Relaxed point defects in La3CuS5 (Pnma)

Each is one defect in a periodic cell, named by the atoms that it adds and removes. Nearby atoms may have rearranged, and its site needn't be the most stable one. Unless it was free, the lattice is the bulk crystal's, which may come from another functional.

One S vacancy (Cu8La24S39), relaxed in r2SCAN:
71
Lattice="0 8.7713 -7.7828 0 8.7713 7.7828 12.1665 17.5427 0" pbc="T T T"
S 4.945 17.267 -6.44
Cu 10.743 24.142 -6.225
Cu 4.649 15.322 -5.412
S 2.653 10.923 -5.348
S 11.075 22.235 -5.155
S 11.093 26.027 -5.122
La 12.035 28.543 -4.553
La 8.265 17.418 -4.209
S 6.123 19.766 -4.178
La 8.33 22.059 -4.174
La 3.851 13.007 -3.622
S 6.047 15.324 -3.615
La 3.914 17.657 -3.573
La 0.205 6.71 -3.186
S 9.835 19.75 -2.604
S 9.81 28.531 -2.626
S 1.128 12.682 -2.548
Cu 7.516 19.747 -2.379
S 9.554 24.139 -2.434
Cu 1.323 10.311 -1.902
S 3.296 6.711 -1.509
S 3.346 15.285 -1.491
S 3.65 10.875 -1.295
S 7.264 12.883 -1.274
S 7.264 17.802 -1.332
S 3.773 19.741 -1.31
S 7.28 21.677 -1.296
La 6.124 15.339 -0.605
La 6.11 24.135 -0.612
La 9.996 17.649 -0.321
La 9.99 21.832 -0.299
La 10.04 26.473 -0.314
La 10.007 30.585 -0.282
S 12.139 32.851 -0.255
S 12.15 24.192 -0.244
S 0.036 2.203 0.231
S 0.068 10.899 0.19
La 2.124 13.099 0.185
La 2.161 4.519 0.261
La 2.175 17.39 0.315
La 2.181 8.693 0.378
La 6.01 10.967 0.589
La 6.038 19.733 0.58
S 4.874 22.194 1.24
S 4.827 13.421 1.273
S 8.435 15.373 1.287
S 4.924 17.272 1.262
S 8.392 24.109 1.276
S 8.81 19.7 1.463
Cu 10.697 24.16 1.522
S 8.794 28.528 1.465
S 2.68 10.949 2.442
Cu 4.658 15.362 2.357
S 2.338 6.512 2.625
S 10.995 22.235 2.571
S 11.005 26.038 2.637
S 2.355 15.474 2.671
La 12.081 28.51 3.293
La 8.305 17.42 3.611
S 6.1 19.767 3.607
La 8.26 22.058 3.617
La 3.908 13.046 4.149
S 6.064 15.333 4.156
La 3.905 17.695 4.21
La 0.116 6.508 4.522
S 1.172 9.02 5.194
S 1.186 12.918 5.199
Cu 7.492 19.738 5.406
S 9.497 24.113 5.353
Cu 1.467 10.958 6.234
S 7.268 17.81 6.479
